Relaxed structures: Pnma SrZrO3(010) on F-43m GaSb(110)

3 cells of SrZrO3(010) on 4 of GaSb(110), with [100] along [001]; the film is strained by +4.9% and −0.4% in the plane and −1.1% along its normal. The learned potential PET-MAD placed the film on the substrate, for up to three pairs of terminations. DFT then relaxed up to 6 Å on each side of the interface, with the rest of the substrate held and the rest of the film rigid, and the same atoms of each slab alone.

The interface (44 Ga, 90 O, 44 Sb, 30 Sr and 30 Zr atoms), relaxed in r2SCAN+rVV10:
238
Lattice="0 6.1097 0 -17.2809 0 0 0 0 56" pbc="T T F"
Sb -15.126 1.736 6.527
Sb -10.806 1.736 6.527
Sb -6.486 1.736 6.527
Sb -2.166 1.736 6.527
Ga -12.968 0.458 7.307
Ga -8.648 0.458 7.307
Ga -4.328 0.458 7.307
Ga -0.007 0.458 7.307
Ga -15.116 3.026 8.865
Ga -10.796 3.026 8.865
Ga -6.476 3.026 8.865
Ga -2.155 3.026 8.865
Sb -17.278 4.568 8.993
Sb -12.958 4.568 8.993
Sb -8.637 4.568 8.993
Sb -4.317 4.568 8.993
Ga -17.278 0.015 11.136
Ga -12.958 0.015 11.136
Ga -8.637 0.015 11.136
Ga -4.317 0.015 11.136
Sb -15.118 1.552 11.1
Sb -10.797 1.552 11.1
Sb -6.477 1.552 11.1
Sb -2.157 1.552 11.1
Ga -15.121 3.055 13.281
Ga -10.801 3.055 13.281
Ga -6.48 3.055 13.281
Ga -2.16 3.055 13.281
Sb -12.961 4.582 13.281
Sb -8.64 4.582 13.281
Sb -4.32 4.582 13.281
Sb 0 4.582 13.281
Ga -12.961 0 15.441
Ga -8.64 0 15.441
Ga -4.32 0 15.441
Ga 0 0 15.441
Sb -15.121 1.527 15.441
Sb -10.801 1.527 15.441
Sb -6.48 1.527 15.441
Sb -2.16 1.527 15.441
Ga -15.121 3.055 17.602
Ga -10.801 3.055 17.602
Ga -6.48 3.055 17.602
Ga -2.16 3.055 17.602
Sb -12.961 4.582 17.602
Sb -8.64 4.582 17.602
Sb -4.32 4.582 17.602
Sb 0 4.582 17.602
Ga -12.961 0 19.762
Ga -8.64 0 19.762
Ga -4.32 0 19.762
Ga 0 0 19.762
Sb -15.121 1.527 19.762
Sb -10.801 1.527 19.762
Sb -6.48 1.527 19.762
Sb -2.16 1.527 19.762
Ga -15.121 3.055 21.922
Ga -10.801 3.055 21.922
Ga -6.48 3.055 21.922
Ga -2.16 3.055 21.922
Sb -12.961 4.582 21.922
Sb -8.64 4.582 21.922
Sb -4.32 4.582 21.922
Sb 0 4.582 21.922
Ga -8.619 0.036 24.03
Sb -10.807 1.502 24.046
Sb -15.165 1.501 24.072
Sb -6.441 1.526 24.062
Sb -2.144 1.538 24.1
Ga -12.99 6.103 24.083
Ga -4.281 6.103 24.08
Ga -0.029 6.042 24.172
Sb -8.603 4.551 26.138
Ga -15.233 3.01 26.233
Ga -6.438 3.042 26.221
Ga -10.769 3.05 26.167
Sb -12.994 4.46 26.183
Ga -2.13 2.969 26.34
Sb -4.28 4.576 26.262
Sb -0.039 4.601 26.447
Ga -8.613 0.42 27.805
Ga -12.946 0.319 27.872
Ga -4.348 0.434 28.012
Sb -10.802 1.698 28.437
Sb -15.096 1.628 28.454
Sb -6.539 1.808 28.557
Sb -2.099 1.67 28.666
Ga -17.266 6.092 28.755
O -17.084 5.365 30.462
O -11.252 5.306 31.041
O -5.418 5.324 30.974
Zr -6.829 3.788 31.317
Zr -9.811 0.722 31.364
Zr -4.047 0.695 31.409
Zr -15.478 0.806 31.403
O -16.961 2.273 31.445
Zr -1.162 3.722 31.377
Zr -12.586 3.816 31.425
O -8.324 5.311 31.404
O -5.391 2.279 31.524
O -14.152 5.266 31.524
O -8.328 2.246 31.608
O -11.226 2.257 31.633
O -2.54 5.326 31.568
O -14.082 2.206 31.813
O -2.551 2.293 31.836
Sr -9.707 3.835 33.139
Sr -6.946 0.687 33.168
Sr -4.024 3.847 33.224
O -15.965 0.382 33.286
O -10.044 0.399 33.305
O -4.396 0.41 33.327
Sr -12.619 0.668 33.259
Sr -1.177 0.7 33.271
Sr -15.471 3.852 33.264
O -6.608 4.029 33.276
O -12.307 4.092 33.34
O -0.699 4.086 33.272
O -14.25 2.406 34.999
O -8.511 2.44 34.992
O -2.725 2.423 34.986
O -13.921 5.482 35.113
O -8.1 5.528 35.142
O -2.377 5.498 35.112
Zr -15.518 0.649 35.344
Zr -6.919 3.744 35.337
Zr -1.151 3.753 35.329
Zr -9.737 0.648 35.353
Zr -4.008 0.652 35.356
Zr -12.658 3.729 35.355
O -17.127 2.097 35.535
O -11.376 2.073 35.541
O -5.607 2.095 35.55
O -16.803 5.137 35.723
O -11.038 5.139 35.719
O -5.265 5.117 35.707
Sr -15.581 3.527 37.35
Sr -9.821 3.527 37.35
Sr -4.06 3.527 37.35
Sr -12.611 0.474 37.351
Sr -6.851 0.474 37.351
Sr -1.091 0.474 37.351
O -15.094 0.848 37.352
O -9.334 0.848 37.352
O -3.573 0.848 37.352
O -13.098 3.902 37.35
O -7.338 3.902 37.35
O -1.578 3.902 37.35
O -17.18 2.035 39.065
O -11.419 2.035 39.065
O -5.659 2.035 39.065
O -16.772 5.09 39.063
O -11.012 5.09 39.063
O -5.251 5.09 39.063
Zr -15.537 0.712 39.381
Zr -9.777 0.712 39.381
Zr -4.016 0.712 39.381
Zr -12.654 3.768 39.38
Zr -6.894 3.768 39.38
Zr -1.134 3.768 39.38
O -14.298 2.442 39.695
O -8.538 2.442 39.695
O -2.778 2.442 39.695
O -13.893 5.497 39.694
O -8.133 5.497 39.694
O -2.373 5.497 39.694
O -15.978 0.575 41.409
O -10.218 0.575 41.409
O -4.458 0.575 41.409
Sr -12.7 0.951 41.409
Sr -6.94 0.951 41.409
Sr -1.179 0.951 41.409
O -12.214 3.631 41.409
O -6.454 3.631 41.409
O -0.693 3.631 41.409
Sr -15.492 4.004 41.409
Sr -9.732 4.004 41.409
Sr -3.971 4.004 41.409
O -14.299 2.442 43.123
O -8.539 2.442 43.123
O -2.779 2.442 43.123
O -13.891 5.498 43.121
O -8.131 5.498 43.121
O -2.371 5.498 43.121
Zr -15.535 0.71 43.439
Zr -9.775 0.71 43.439
Zr -4.015 0.71 43.439
Zr -12.657 3.768 43.438
Zr -6.897 3.768 43.438
Zr -1.137 3.768 43.438
O -17.179 2.036 43.751
O -11.419 2.036 43.751
O -5.658 2.036 43.751
O -16.772 5.089 43.753
O -11.012 5.089 43.753
O -5.251 5.089 43.753
Sr -12.611 0.456 45.433
Sr -6.851 0.456 45.433
Sr -1.09 0.456 45.433
Sr -15.581 3.509 45.432
Sr -9.821 3.509 45.432
Sr -4.061 3.509 45.432
O -15.093 0.861 45.454
O -9.333 0.861 45.454
O -3.572 0.861 45.454
O -13.099 3.916 45.453
O -7.338 3.916 45.453
O -1.578 3.916 45.453
O -17.227 1.973 47.191
O -11.466 1.973 47.191
O -5.706 1.973 47.191
O -16.724 5.028 47.192
O -10.963 5.028 47.192
O -5.203 5.028 47.192
Zr -15.526 0.764 47.529
Zr -9.765 0.764 47.529
Zr -4.005 0.764 47.529
Zr -12.666 3.818 47.528
Zr -6.905 3.818 47.528
Zr -1.145 3.818 47.528
O -14.351 2.494 47.813
O -8.591 2.494 47.813
O -2.83 2.494 47.813
O -13.839 5.551 47.816
O -8.078 5.551 47.816
O -2.318 5.551 47.816
Sr -12.562 1.077 49.32
Sr -6.802 1.077 49.32
Sr -1.042 1.077 49.32
Sr -15.627 4.131 49.316
Sr -9.867 4.131 49.316
Sr -4.107 4.131 49.316
O -15.97 0.486 49.485
O -10.209 0.486 49.485
O -4.449 0.486 49.485
O -12.223 3.542 49.485
O -6.462 3.542 49.485
O -0.702 3.542 49.485

The strained slab of Pnma SrZrO3(010) alone (90 O, 30 Sr and 30 Zr atoms), relaxed in r2SCAN+rVV10:
150
Lattice="0 6.1097 0 -17.2809 0 0 0 0 32" pbc="T T F"
O -17.035 2.157 6.822
O -11.274 2.157 6.824
O -5.514 2.156 6.826
O -16.916 5.212 6.824
O -11.155 5.212 6.822
O -5.395 5.212 6.82
Zr -15.604 0.717 7.071
Zr -9.844 0.717 7.071
Zr -4.084 0.716 7.071
Zr -12.584 3.772 7.07
Zr -6.824 3.772 7.071
Zr -1.063 3.771 7.071
O -2.62 2.25 7.284
O -14.141 2.251 7.284
O -8.381 2.251 7.285
O -14.048 5.307 7.284
O -8.287 5.307 7.284
O -2.527 5.306 7.285
Sr -12.73 0.798 8.863
Sr -6.97 0.798 8.864
Sr -1.209 0.797 8.863
Sr -15.459 3.852 8.863
Sr -9.699 3.853 8.863
Sr -3.939 3.852 8.863
O -15.946 0.631 8.998
O -10.186 0.629 8.998
O -4.426 0.626 8.998
O -12.243 3.686 8.997
O -6.483 3.688 8.998
O -0.723 3.684 8.998
O -14.267 2.393 10.709
O -8.507 2.393 10.708
O -2.746 2.392 10.708
O -13.923 5.448 10.709
O -8.163 5.448 10.709
O -2.403 5.448 10.708
Zr -15.526 0.65 11.045
Zr -9.766 0.65 11.046
Zr -4.005 0.649 11.045
Zr -12.663 3.705 11.045
Zr -6.903 3.705 11.045
Zr -1.143 3.704 11.045
O -17.142 2.053 11.362
O -11.382 2.053 11.361
O -5.621 2.053 11.361
O -16.809 5.108 11.361
O -11.048 5.108 11.362
O -5.288 5.107 11.363
Sr -12.61 0.45 13.049
Sr -6.85 0.45 13.049
Sr -1.09 0.45 13.049
O -15.093 0.824 13.049
O -9.333 0.824 13.049
O -3.573 0.824 13.049
Sr -15.58 3.503 13.047
Sr -9.82 3.503 13.047
Sr -4.06 3.503 13.047
O -13.098 3.877 13.047
O -7.338 3.877 13.047
O -1.577 3.877 13.047
O -17.179 2.011 14.762
O -11.419 2.011 14.762
O -5.658 2.011 14.762
O -16.771 5.065 14.76
O -11.011 5.065 14.76
O -5.251 5.065 14.76
Zr -15.536 0.688 15.078
Zr -9.776 0.688 15.078
Zr -4.016 0.688 15.078
Zr -12.654 3.743 15.077
Zr -6.894 3.743 15.077
Zr -1.133 3.743 15.077
O -14.298 2.418 15.392
O -8.537 2.418 15.392
O -2.777 2.418 15.392
O -13.893 5.473 15.391
O -8.132 5.473 15.391
O -2.372 5.473 15.391
O -15.978 0.55 17.106
O -10.217 0.55 17.106
O -4.457 0.55 17.106
Sr -12.699 0.926 17.106
Sr -6.939 0.926 17.106
Sr -1.179 0.926 17.106
O -12.213 3.607 17.106
O -6.453 3.607 17.106
O -0.693 3.607 17.106
Sr -15.491 3.98 17.106
Sr -9.731 3.98 17.106
Sr -3.971 3.98 17.106
O -14.299 2.417 18.82
O -8.538 2.417 18.82
O -2.778 2.417 18.82
O -13.891 5.474 18.819
O -8.13 5.474 18.819
O -2.37 5.474 18.819
Zr -15.535 0.686 19.136
Zr -9.774 0.686 19.136
Zr -4.014 0.686 19.136
Zr -12.657 3.743 19.135
Zr -6.896 3.743 19.135
Zr -1.136 3.743 19.135
O -17.178 2.011 19.448
O -11.418 2.011 19.448
O -5.658 2.011 19.448
O -16.771 5.064 19.45
O -11.011 5.064 19.45
O -5.251 5.064 19.45
Sr -12.61 0.431 21.13
Sr -6.85 0.431 21.13
Sr -1.09 0.431 21.13
Sr -15.581 3.484 21.129
Sr -9.82 3.484 21.129
Sr -4.06 3.484 21.129
O -15.092 0.836 21.151
O -9.332 0.836 21.151
O -3.572 0.836 21.151
O -13.098 3.892 21.15
O -7.338 3.892 21.15
O -1.577 3.892 21.15
O -17.226 1.949 22.888
O -11.466 1.949 22.888
O -5.705 1.949 22.888
O -16.723 5.004 22.889
O -10.963 5.004 22.889
O -5.202 5.004 22.889
Zr -15.525 0.739 23.226
Zr -9.765 0.739 23.226
Zr -4.004 0.739 23.226
Zr -12.665 3.794 23.225
Zr -6.905 3.794 23.225
Zr -1.144 3.794 23.225
O -14.35 2.47 23.51
O -8.59 2.47 23.51
O -2.83 2.47 23.51
O -13.838 5.526 23.513
O -8.078 5.526 23.513
O -2.317 5.526 23.513
Sr -12.562 1.053 25.017
Sr -6.801 1.053 25.017
Sr -1.041 1.053 25.017
Sr -15.627 4.106 25.013
Sr -9.866 4.106 25.013
Sr -4.106 4.106 25.013
O -15.969 0.462 25.183
O -10.209 0.462 25.183
O -4.448 0.462 25.183
O -12.222 3.518 25.182
O -6.462 3.518 25.182
O -0.701 3.518 25.182

The interface (44 Ga, 90 O, 44 Sb, 30 Sr and 30 Zr atoms), relaxed in r2SCAN+rVV10:
238
Lattice="0 6.1097 0 -17.2809 0 0 0 0 57.6" pbc="T T F"
Sb -15.126 1.736 7.228
Sb -10.806 1.736 7.228
Sb -6.486 1.736 7.228
Sb -2.166 1.736 7.228
Ga -12.968 0.458 8.008
Ga -8.648 0.458 8.008
Ga -4.328 0.458 8.008
Ga -0.007 0.458 8.008
Ga -15.116 3.026 9.565
Ga -10.796 3.026 9.565
Ga -6.476 3.026 9.565
Ga -2.155 3.026 9.565
Sb -17.278 4.568 9.693
Sb -12.958 4.568 9.693
Sb -8.637 4.568 9.693
Sb -4.317 4.568 9.693
Ga -17.278 0.015 11.836
Ga -12.958 0.015 11.836
Ga -8.637 0.015 11.836
Ga -4.317 0.015 11.836
Sb -15.118 1.552 11.8
Sb -10.797 1.552 11.8
Sb -6.477 1.552 11.8
Sb -2.157 1.552 11.8
Ga -15.121 3.055 13.982
Ga -10.801 3.055 13.982
Ga -6.48 3.055 13.982
Ga -2.16 3.055 13.982
Sb -12.961 4.582 13.982
Sb -8.64 4.582 13.982
Sb -4.32 4.582 13.982
Sb 0 4.582 13.982
Ga -12.961 0 16.142
Ga -8.64 0 16.142
Ga -4.32 0 16.142
Ga 0 0 16.142
Sb -15.121 1.527 16.142
Sb -10.801 1.527 16.142
Sb -6.48 1.527 16.142
Sb -2.16 1.527 16.142
Ga -15.121 3.055 18.302
Ga -10.801 3.055 18.302
Ga -6.48 3.055 18.302
Ga -2.16 3.055 18.302
Sb -12.961 4.582 18.302
Sb -8.64 4.582 18.302
Sb -4.32 4.582 18.302
Sb 0 4.582 18.302
Ga -12.961 0 20.462
Ga -8.64 0 20.462
Ga -4.32 0 20.462
Ga 0 0 20.462
Sb -15.121 1.527 20.462
Sb -10.801 1.527 20.462
Sb -6.48 1.527 20.462
Sb -2.16 1.527 20.462
Ga -15.121 3.055 22.622
Ga -10.801 3.055 22.622
Ga -6.48 3.055 22.622
Ga -2.16 3.055 22.622
Sb -12.961 4.582 22.622
Sb -8.64 4.582 22.622
Sb -4.32 4.582 22.622
Sb 0 4.582 22.622
Ga -0.026 0.036 24.727
Ga -12.938 0.02 24.76
Ga -4.354 0.032 24.766
Sb -15.126 1.514 24.753
Sb -10.753 1.516 24.768
Sb -6.527 1.547 24.803
Sb -2.187 1.554 24.792
Ga -8.634 6.033 24.891
Sb -12.924 4.461 26.83
Ga -15.139 3.028 26.905
Ga -10.667 3.045 26.916
Sb -4.383 4.558 26.913
Sb -0.009 4.569 26.856
Ga -6.628 3.092 26.965
Ga -2.183 3.059 26.982
Sb -8.672 4.753 27.269
Ga -12.942 0.351 28.456
Ga -17.252 0.469 28.484
Ga -4.342 0.436 28.601
Sb -15.054 1.695 29.199
Sb -10.961 1.828 29.232
Sb -2.14 1.696 29.288
Sb -6.459 1.839 29.294
Ga -8.671 0.412 29.714
O -8.639 6.047 31.515
O -2.749 0.028 32.072
O -16.424 3.141 32.085
O -10.475 3.053 32.091
O -4.675 3.098 32.108
Sr -14.044 3.634 32.112
Sr -8.154 3.606 32.082
Sr -2.353 3.697 32.145
O -14.352 6.098 32.061
Sr -5.1 0.616 32.195
Sr -16.738 0.656 32.18
Sr -10.999 0.542 32.252
O -6.935 1.975 33.616
O -6.494 5.068 33.59
O -12.69 2.015 33.692
O -12.213 5.059 33.729
O -1.202 2.069 33.773
O -0.657 5.135 33.78
Zr -11.035 3.348 33.949
Zr -13.926 0.276 33.998
Zr -2.346 0.321 34.02
Zr -16.782 3.382 34.031
Zr -5.209 3.352 33.983
Zr -8.074 0.274 34.056
O -9.311 4.649 34.226
O -15.574 1.53 34.333
O -9.766 1.475 34.297
O -4.063 1.529 34.385
O -15.075 4.572 34.377
O -3.602 4.626 34.39
O -7.66 0.378 36.009
Sr -16.725 0.005 36.104
Sr -10.977 0.001 36.072
O -13.434 0.399 36.067
O -1.926 0.396 36.086
Sr -13.909 3.049 36.078
Sr -8.198 3.078 36.057
Sr -2.401 3.056 36.089
O -11.364 3.425 36.056
O -17.218 3.452 36.091
O -5.73 3.464 36.067
Sr -5.13 6.091 36.104
O -15.519 1.574 37.768
O -9.758 1.574 37.768
O -3.998 1.574 37.768
O -15.111 4.628 37.767
O -9.351 4.628 37.767
O -3.59 4.628 37.767
Zr -13.876 0.251 38.084
Zr -8.116 0.251 38.084
Zr -2.356 0.251 38.084
Zr -16.754 3.306 38.084
Zr -10.993 3.306 38.084
Zr -5.233 3.306 38.084
O -12.637 1.981 38.398
O -6.877 1.981 38.398
O -1.117 1.981 38.398
O -12.232 5.036 38.398
O -6.472 5.036 38.398
O -0.712 5.036 38.398
O -14.318 0.113 40.113
O -8.557 0.113 40.113
O -2.797 0.113 40.113
Sr -16.799 0.489 40.112
Sr -11.039 0.489 40.112
Sr -5.279 0.489 40.112
O -16.313 3.17 40.112
O -10.553 3.17 40.112
O -4.793 3.17 40.112
Sr -13.831 3.543 40.112
Sr -8.071 3.543 40.112
Sr -2.311 3.543 40.112
O -12.639 1.98 41.826
O -6.878 1.98 41.826
O -1.118 1.98 41.826
O -12.23 5.037 41.825
O -6.47 5.037 41.825
O -0.71 5.037 41.825
Zr -13.874 0.249 42.143
Zr -8.114 0.249 42.143
Zr -2.354 0.249 42.143
Zr -16.757 3.307 42.142
Zr -10.996 3.307 42.142
Zr -5.236 3.307 42.142
O -15.518 1.574 42.455
O -9.758 1.574 42.455
O -3.997 1.574 42.455
O -15.111 4.627 42.457
O -9.351 4.627 42.457
O -3.59 4.627 42.457
Sr -16.71 0.013 44.171
Sr -10.95 0.013 44.171
Sr -5.19 0.013 44.171
O -13.433 0.387 44.172
O -7.673 0.387 44.172
O -1.912 0.387 44.172
Sr -13.92 3.066 44.17
Sr -8.16 3.066 44.17
Sr -2.399 3.066 44.17
O -17.198 3.44 44.17
O -11.438 3.44 44.17
O -5.677 3.44 44.17
O -15.519 1.574 45.885
O -9.758 1.574 45.885
O -3.998 1.574 45.885
O -15.111 4.628 45.883
O -9.351 4.628 45.883
O -3.59 4.628 45.883
Zr -13.867 0.217 46.179
Zr -8.106 0.217 46.179
Zr -2.346 0.217 46.179
Zr -16.767 3.273 46.179
Zr -11.007 3.273 46.179
Zr -5.246 3.273 46.179
O -12.633 1.971 46.51
O -6.873 1.971 46.51
O -1.113 1.971 46.51
O -12.236 5.026 46.507
O -6.476 5.026 46.507
O -0.716 5.026 46.507
O -14.275 0.155 48.223
O -8.514 0.155 48.223
O -2.754 0.155 48.223
O -16.352 3.216 48.223
O -10.592 3.216 48.223
O -4.832 3.216 48.223
Sr -16.828 0.402 48.355
Sr -11.068 0.402 48.355
Sr -5.307 0.402 48.355
Sr -13.805 3.454 48.357
Sr -8.045 3.454 48.357
Sr -2.284 3.454 48.357
O -12.504 1.821 49.947
O -6.744 1.821 49.947
O -0.984 1.821 49.947
O -12.364 4.877 49.947
O -6.603 4.877 49.947
O -0.843 4.877 49.947
Zr -13.948 0.291 50.153
Zr -8.188 0.291 50.153
Zr -2.427 0.291 50.153
Zr -16.687 3.349 50.152
Zr -10.926 3.349 50.152
Zr -5.166 3.349 50.152
O -15.401 1.685 50.384
O -9.641 1.685 50.384
O -3.881 1.685 50.384
O -15.227 4.737 50.392
O -9.467 4.737 50.392
O -3.706 4.737 50.392

The strained slab of Pnma SrZrO3(010) alone (90 O, 30 Sr and 30 Zr atoms), relaxed in r2SCAN+rVV10:
150
Lattice="0 6.1097 0 -17.2809 0 0 0 0 32" pbc="T T F"
O -14.325 0.05 6.826
O -8.562 0.051 6.825
O -2.8 0.051 6.826
O -16.345 3.106 6.825
O -10.581 3.105 6.825
O -4.82 3.105 6.826
Sr -16.68 0.638 7.002
Sr -10.917 0.638 7.001
Sr -5.156 0.637 7.001
Sr -13.989 3.692 7.001
Sr -8.226 3.692 7.001
Sr -2.465 3.692 7.002
O -12.713 2.066 8.499
O -6.952 2.067 8.5
O -1.192 2.067 8.502
O -12.193 5.121 8.499
O -6.431 5.121 8.5
O -0.671 5.122 8.502
Zr -13.881 0.33 8.781
Zr -8.12 0.33 8.782
Zr -2.361 0.329 8.783
Zr -16.784 3.384 8.783
Zr -11.024 3.385 8.781
Zr -5.263 3.384 8.782
O -15.583 1.538 9.115
O -9.823 1.538 9.114
O -4.063 1.537 9.115
O -15.082 4.592 9.115
O -9.322 4.593 9.114
O -3.561 4.593 9.115
O -13.454 0.413 10.849
O -7.694 0.413 10.85
O -17.212 3.468 10.85
O -11.451 3.468 10.849
O -5.691 3.468 10.849
Sr -16.725 0.018 10.881
Sr -10.964 0.018 10.881
Sr -5.205 0.018 10.882
O -1.933 0.414 10.85
Sr -13.941 3.073 10.881
Sr -8.181 3.073 10.881
Sr -2.42 3.072 10.882
O -15.537 1.594 12.555
O -9.776 1.594 12.555
O -4.016 1.594 12.555
O -15.129 4.649 12.553
O -9.369 4.649 12.553
O -3.608 4.649 12.553
Zr -13.894 0.271 12.87
Zr -8.134 0.271 12.87
Zr -2.373 0.271 12.87
Zr -16.772 3.327 12.87
Zr -11.011 3.327 12.87
Zr -5.251 3.327 12.87
O -12.655 2.001 13.184
O -6.895 2.001 13.184
O -1.135 2.001 13.184
O -12.25 5.056 13.184
O -6.49 5.056 13.184
O -0.73 5.056 13.184
O -14.335 0.134 14.899
O -8.575 0.134 14.899
O -2.815 0.134 14.899
Sr -16.817 0.51 14.898
Sr -11.057 0.51 14.898
Sr -5.297 0.51 14.898
O -16.331 3.19 14.899
O -10.571 3.19 14.899
O -4.811 3.19 14.899
Sr -13.849 3.563 14.898
Sr -8.089 3.563 14.898
Sr -2.328 3.563 14.898
O -12.656 2.001 16.613
O -6.896 2.001 16.613
O -1.136 2.001 16.613
O -12.248 5.058 16.611
O -6.488 5.058 16.611
O -0.728 5.058 16.611
Zr -13.892 0.269 16.929
Zr -8.132 0.269 16.929
Zr -2.372 0.269 16.929
Zr -16.774 3.327 16.928
Zr -11.014 3.327 16.928
Zr -5.254 3.327 16.928
O -15.536 1.595 17.241
O -9.776 1.595 17.241
O -4.015 1.595 17.241
O -15.129 4.648 17.243
O -9.369 4.648 17.243
O -3.608 4.648 17.243
Sr -16.728 0.033 18.957
Sr -10.968 0.033 18.957
Sr -5.208 0.033 18.957
O -13.451 0.407 18.958
O -7.691 0.407 18.958
O -1.93 0.407 18.958
Sr -13.938 3.086 18.956
Sr -8.178 3.086 18.956
Sr -2.417 3.086 18.956
O -17.216 3.461 18.956
O -11.455 3.461 18.956
O -5.695 3.461 18.956
O -15.537 1.594 20.671
O -9.776 1.594 20.671
O -4.016 1.594 20.671
O -15.129 4.649 20.669
O -9.369 4.649 20.669
O -3.608 4.649 20.669
Zr -13.885 0.238 20.965
Zr -8.124 0.238 20.965
Zr -2.364 0.238 20.965
Zr -16.785 3.294 20.966
Zr -11.024 3.294 20.966
Zr -5.264 3.294 20.966
O -12.651 1.991 21.296
O -6.891 1.991 21.296
O -1.131 1.991 21.296
O -12.254 5.046 21.294
O -6.494 5.046 21.294
O -0.734 5.046 21.294
O -14.293 0.176 23.009
O -8.532 0.176 23.009
O -2.772 0.176 23.009
O -16.37 3.236 23.009
O -10.61 3.236 23.009
O -4.85 3.236 23.009
Sr -16.846 0.422 23.141
Sr -11.085 0.422 23.141
Sr -5.325 0.422 23.141
Sr -13.823 3.475 23.143
Sr -8.063 3.475 23.143
Sr -2.302 3.475 23.143
O -12.522 1.841 24.733
O -6.762 1.841 24.733
O -1.002 1.841 24.733
O -12.382 4.897 24.733
O -6.621 4.897 24.733
O -0.861 4.897 24.733
Zr -13.966 0.312 24.939
Zr -8.206 0.312 24.939
Zr -2.445 0.312 24.939
Zr -16.704 3.37 24.938
Zr -10.944 3.37 24.938
Zr -5.184 3.37 24.938
O -15.419 1.705 25.17
O -9.659 1.705 25.17
O -3.899 1.705 25.17
O -15.245 4.758 25.178
O -9.485 4.758 25.178
O -3.724 4.758 25.178
